Relaxed surfaces of CsN8Zr2Y3Hf2 (R-3m)

Miller indices refer to the conventional cell with roughly a = 3.3 Å, c = 70.1 Å. A slab's termination, or an adsorbate's site, needn't be the most stable one. Unless it was free, the lattice is the bulk crystal's, which may come from another functional.

A (0001) slab (2 Cs, 4 Hf, 16 N, 6 Y and 4 Zr atoms), relaxed in r2SCAN+rVV10 with the first 22 atoms held:
32
Lattice="3.3259 0 0 0 5.7606 0 0 0 39.7712" pbc="T T F"
N 0 0 13.044
N 1.663 2.88 13.044
Y 0 1.92 14.436
Y 1.663 4.8 14.436
N 1.663 0.96 15.939
N 0 3.84 15.939
Hf 0 0 17.181
Hf 1.663 2.88 17.181
N 0 1.92 18.391
N 1.663 4.8 18.391
Y 1.663 0.96 19.886
Y 0 3.84 19.886
N 0 0 21.38
N 1.663 2.88 21.38
Hf 0 1.92 22.59
Hf 1.663 4.8 22.59
N 1.663 0.96 23.832
N 0 3.84 23.832
Y 0 0 25.335
Y 1.663 2.88 25.335
N 0 1.92 26.727
N 1.663 4.8 26.727
Cs 0 0.086 8.375
N 1.663 4.824 10.648
N 0 1.896 10.697
Zr 0 3.826 11.543
Zr 1.663 0.972 11.62
Zr 1.663 0.948 28.152
Zr 0 3.854 28.228
N 0 0.025 29.074
N 1.663 2.856 29.123
Cs 0 1.835 31.396

A (1 0 -1 10) slab (4 Cs, 8 Hf, 32 N, 12 Y and 8 Zr atoms), relaxed in r2SCAN+rVV10 with the first 32 atoms held:
64
Lattice="3.3259 0 0 0 25.2849 0 0 0 29.8016" pbc="T T F"
N 1.663 2.429 12.403
Y 1.663 12.58 12.387
N 0 14.232 12.747
Hf 0 3.943 12.819
Zr 1.663 15.929 13.088
N 1.663 5.427 13.248
N 0 22.465 13.519
Y 0 7.174 13.569
N 0 17.168 13.618
Cs 1.663 19.817 13.569
N 1.663 8.921 13.889
Zr 1.663 23.704 14.049
Hf 0 10.405 14.318
N 0 0.116 14.39
Y 1.663 1.768 14.75
N 1.663 11.919 14.734
N 0 3.523 15.067
Y 0 13.674 15.052
N 1.663 15.326 15.412
Hf 1.663 5.036 15.484
Zr 0 17.023 15.753
N 0 6.521 15.912
Y 1.663 8.268 16.233
Cs 0 20.91 16.233
N 1.663 23.559 16.184
N 1.663 18.261 16.282
N 0 10.015 16.554
Zr 0 24.798 16.713
Hf 1.663 11.499 16.982
N 1.663 1.21 17.054
Y 0 2.862 17.414
N 0 13.012 17.399
N 0 20.647 8.2
Zr 1.663 21.681 8.685
N 0 23.449 9.172
Y 1.663 24.922 9.418
N 0 1.491 9.879
Cs 0 18.666 9.954
Hf 1.663 2.857 10.352
N 0 4.39 10.611
N 1.663 21.388 10.821
Y 1.663 6.103 10.953
N 0 7.876 11.303
Zr 0 22.594 11.329
N 1.663 24.355 11.72
Hf 1.663 9.31 11.831
Y 0 0.63 12.117
N 0 10.812 12.084
N 1.663 4.63 17.718
Y 1.663 14.812 17.685
Hf 0 6.132 17.971
N 0 16.372 18.081
N 1.663 7.565 18.499
Zr 1.663 18.132 18.472
Y 0 9.339 18.849
N 0 19.339 18.981
N 1.663 11.052 19.191
Hf 0 12.585 19.449
Cs 1.663 22.06 19.848
N 1.663 13.951 19.922
Y 0 15.804 20.384
N 1.663 17.277 20.63
Zr 0 19.045 21.116
N 1.663 20.079 21.602

A (1 0 -1 10) slab (4 Cs, 8 Hf, 32 N, 12 Y and 8 Zr atoms), relaxed in r2SCAN+rVV10 with the first 24 atoms held:
64
Lattice="3.3259 0 0 0 25.2849 0 0 0 26.736" pbc="T T F"
Zr 1.663 20.304 11.556
N 1.663 9.802 11.715
N 0 1.555 11.986
Y 0 11.549 12.036
Cs 1.663 24.191 12.036
N 0 21.542 12.085
N 1.663 13.296 12.357
Zr 1.663 2.794 12.516
Hf 0 14.78 12.785
N 0 4.491 12.857
Y 1.663 6.143 13.217
N 1.663 16.293 13.202
N 0 7.898 13.534
Y 0 18.049 13.519
N 1.663 19.7 13.879
Hf 1.663 9.411 13.951
Zr 0 21.397 14.22
N 0 10.896 14.379
Cs 0 0 14.7
N 1.663 2.649 14.651
Y 1.663 12.642 14.7
N 1.663 22.636 14.75
N 0 14.389 15.021
Zr 0 3.887 15.18
Y 0 15.894 8.17
N 0 6.137 8.475
N 1.663 17.412 8.57
Cs 0 23.292 8.613
Hf 1.663 7.228 8.808
Zr 0 19.072 9.112
N 0 8.926 9.201
Y 1.663 10.499 9.363
N 1.663 20.306 9.37
N 1.663 0.416 9.457
N 0 12.211 9.809
Zr 0 1.578 9.92
Hf 1.663 13.65 10.204
N 1.663 3.345 10.285
Y 0 4.849 10.34
N 0 15.186 10.518
N 1.663 6.892 10.912
Y 1.663 16.833 10.875
N 0 18.585 11.162
Hf 0 8.339 11.326
Hf 1.663 15.853 15.41
N 1.663 5.606 15.574
N 0 17.299 15.824
Y 0 7.359 15.861
N 1.663 9.005 16.218
Y 1.663 19.342 16.396
Hf 0 10.541 16.532
N 0 20.846 16.451
Zr 1.663 22.613 16.816
N 1.663 11.98 16.927
N 0 23.775 17.279
N 0 3.885 17.366
Y 0 13.692 17.373
N 1.663 15.265 17.535
Zr 1.663 5.119 17.624
Hf 0 16.963 17.928
Cs 1.663 0.899 18.123
N 0 6.779 18.167
N 1.663 18.054 18.261
Y 1.663 8.298 18.566

A (10-17) slab (4 Cs, 8 Hf, 32 N, 12 Y and 8 Zr atoms), relaxed in r2SCAN+rVV10 with the first 29 atoms held:
64
Lattice="3.3259 0 0 -1.6629 24.3375 0 0 0 29.7396" pbc="T T F"
N 0 11.086 12.612
Zr 0 18.14 12.583
Y 0 3.882 12.684
N 1.663 5.592 13.191
Hf 1.663 12.515 13.2
N 1.663 19.313 13.245
Cs 0 21.951 13.486
N 0 0.252 13.727
Hf 0 7.051 13.771
N 0 13.974 13.78
Y 1.663 15.683 14.288
Zr 1.663 1.425 14.388
N 1.663 8.479 14.36
N 0 17.286 14.826
N 0 3.075 14.913
Y 0 10.18 14.87
N 1.663 11.882 15.38
Zr 1.663 18.935 15.351
Y 1.663 4.677 15.452
N 0 6.387 15.96
Hf 0 13.31 15.968
N 0 20.108 16.013
Cs 1.663 22.747 16.254
N 1.663 1.048 16.495
Hf 1.663 7.846 16.539
N 1.663 14.769 16.548
N 0 9.274 17.128
Y 0 16.479 17.056
Zr 0 2.221 17.157
N 1.663 23.311 8.272
Zr 0 24.3 8.852
Y 0 8.747 9.386
N 0 1.673 9.503
Cs 1.663 21.185 9.81
Y 1.663 3.111 9.889
N 1.663 10.34 9.958
N 0 4.894 10.57
Hf 0 11.726 10.636
N 0 23.806 10.943
N 1.663 13.191 11.033
Hf 1.663 6.217 11.068
Y 0 14.887 11.542
Zr 0 0.624 11.574
N 0 7.729 11.592
N 1.663 16.566 12.042
N 1.663 2.334 12.139
Y 1.663 9.338 12.148
N 1.663 18.024 17.603
N 1.663 3.79 17.66
Y 1.663 11.036 17.814
N 0 12.717 18.093
Y 0 5.433 18.213
Zr 0 19.737 18.169
N 1.663 7.024 18.576
Hf 1.663 14.16 18.559
N 1.663 20.89 18.8
Hf 0 8.628 19.173
N 0 15.455 19.179
N 1.663 9.714 19.6
Y 1.663 17.246 19.836
Cs 0 23.515 19.944
N 0 18.683 20.236
Zr 1.663 20.391 20.892
N 0 21.377 21.476

A (10-14) slab (4 Cs, 8 Hf, 32 N, 12 Y and 8 Zr atoms), relaxed in r2SCAN+rVV10 with the first 28 atoms held:
64
Lattice="3.3259 0 0 0 23.7043 0 0 0 29.4964" pbc="T T F"
N 1.663 4.324 12.541
N 0 9.756 12.622
N 1.663 15.28 12.688
N 0 20.646 12.78
Y 0 5.852 13.263
Y 1.663 11.386 13.327
Cs 1.663 23.238 13.327
Y 0 16.919 13.392
N 0 2.125 13.874
N 1.663 7.491 13.966
N 0 13.016 14.032
N 1.663 18.448 14.114
Zr 1.663 3.213 14.669
Hf 0 8.872 14.713
Hf 1.663 14.366 14.784
Zr 0 20.024 14.828
N 0 4.79 15.383
N 1.663 10.222 15.464
N 0 15.747 15.53
N 1.663 21.112 15.622
Y 1.663 6.319 16.105
Cs 0 0 16.169
Y 0 11.852 16.169
Y 1.663 17.386 16.234
N 1.663 2.592 16.717
N 0 7.958 16.809
N 1.663 13.482 16.875
N 0 18.914 16.956
N 0 1.423 8.334
N 0 12.334 8.743
Zr 1.663 2.35 9.006
Hf 1.663 13.396 9.286
Cs 0 22.859 9.67
N 0 3.988 9.845
N 0 14.922 10.013
Y 1.663 5.369 10.398
Y 0 10.871 10.361
Y 1.663 16.471 10.572
N 1.663 1.629 11.029
N 1.663 12.544 11.231
N 0 7.075 11.27
N 0 18.026 11.323
Zr 0 2.719 11.783
Hf 1.663 8.328 11.943
Hf 0 13.947 12.01
Zr 1.663 19.424 12.187
Zr 0 3.814 17.309
Hf 1.663 9.291 17.486
Hf 0 14.91 17.553
Zr 1.663 20.519 17.714
N 1.663 5.212 18.173
N 1.663 16.163 18.226
N 0 10.693 18.266
N 0 21.608 18.468
Y 0 6.767 18.924
Y 1.663 12.367 19.135
Y 0 17.868 19.099
N 1.663 8.316 19.483
N 1.663 19.25 19.651
Cs 1.663 0.379 19.826
Hf 0 9.841 20.211
Zr 0 20.888 20.49
N 1.663 10.904 20.753
N 1.663 21.815 21.163

A (11-29) slab (7 Cs, 14 Hf, 56 N, 21 Y and 14 Zr atoms), relaxed in r2SCAN+rVV10 with the first 41 atoms held:
112
Lattice="5.7606 0 0 -0.9601 23.9173 0 0 0 27.6634" pbc="T T F"
N 0 19.074 11.741
N 2.88 11.165 11.754
Y 1.92 4.027 11.932
Hf 4.8 12.349 12.007
N 3.84 5.497 12.246
N 0.96 13.564 12.266
Cs 1.92 21.489 12.256
Hf 0 6.712 12.505
Y 2.88 15.034 12.579
N 1.92 7.896 12.757
N 3.84 23.904 12.771
N 4.8 16.395 12.87
Zr 0.96 0.911 12.968
Y 3.84 9.357 13.069
Zr 0.96 17.803 13.17
N 2.88 2.319 13.268
N 0 10.818 13.381
N 2.88 18.727 13.367
Y 4.8 3.68 13.559
Hf 1.92 12.002 13.633
N 0.96 5.15 13.872
N 3.84 13.217 13.892
Cs 4.8 21.142 13.882
Hf 2.88 6.365 14.131
Y 0 14.687 14.206
N 4.8 7.549 14.384
N 0.96 23.557 14.397
N 1.92 16.048 14.496
Zr 3.84 0.564 14.594
Y 0.96 9.01 14.695
Zr 3.84 17.457 14.796
N 0 1.973 14.895
N 2.88 10.472 15.007
N 0 18.381 14.994
Y 1.92 3.333 15.185
Hf 4.8 11.656 15.26
N 3.84 4.804 15.499
N 0.96 12.87 15.519
Cs 1.92 20.795 15.509
Hf 0 6.018 15.758
Y 2.88 14.34 15.832
Cs 4.005 1.734 7.191
Y 1.214 10.339 8.193
Zr 4 18.557 8.435
N 0.321 3.386 8.534
N -0.084 19.488 8.471
Y 2.023 4.663 8.67
N 2.932 11.727 8.704
Hf 4.841 12.95 8.973
N 3.947 6.254 9.205
N 0.833 14.146 9.182
Y 2.71 15.592 9.246
Hf -0.101 7.379 9.443
N 4.907 0.708 9.606
N 1.872 8.69 9.595
N 4.702 17.092 9.683
Y 3.854 10.025 9.821
Zr 0.849 1.753 9.858
Cs 4.849 21.957 9.949
N 2.856 3.136 10.028
Zr 0.898 18.52 9.97
N 2.9 19.299 9.995
Y 4.817 4.326 10.147
N 0.038 11.474 10.055
Hf 1.913 12.688 10.332
N 1.005 5.876 10.525
N 3.817 13.92 10.55
Hf 2.856 7.069 10.806
Y -0.051 15.415 10.894
N 1.906 16.675 11.114
N 1.903 0.391 11.152
Zr 3.827 1.224 11.246
N 4.826 8.229 11.15
Y 0.954 9.737 11.481
Zr 3.825 18.143 11.548
N 0.014 2.685 11.627
N 3.837 23.214 16.043
N 1.901 7.253 16.056
N 4.784 15.686 16.144
Zr 0.973 0.223 16.217
Y 3.876 8.618 16.351
Zr 0.971 17.151 16.51
N 2.895 17.981 16.614
N 2.869 1.688 16.656
N -0.009 10.111 16.679
Y 4.821 2.939 16.866
Hf 1.9 11.315 16.962
N 0.947 4.419 17.187
N 3.803 12.527 17.225
Hf 2.846 5.695 17.51
N 4.834 6.827 17.59
Y -0.024 14.061 17.638
N 1.943 15.236 17.739
Cs 4.754 20.336 17.804
N 0.929 22.974 17.769
Zr 2.932 23.761 17.806
Zr 3.949 16.63 17.905
N 0.075 1.262 18.093
Y 1.157 8.331 18.114
N 2.978 9.847 18.067
N -0.106 17.663 18.157
Hf 4.793 11.022 18.263
Y 2.046 2.763 18.52
N 3.88 4.188 18.561
N 0.803 12.122 18.589
Hf -0.095 5.404 18.748
N 1.649 6.438 19.053
Y 2.76 13.741 19.104
N 4.467 14.998 19.251
N 3.911 22.777 19.299
Zr -0.172 23.707 19.33
Cs 0.788 16.675 20.579
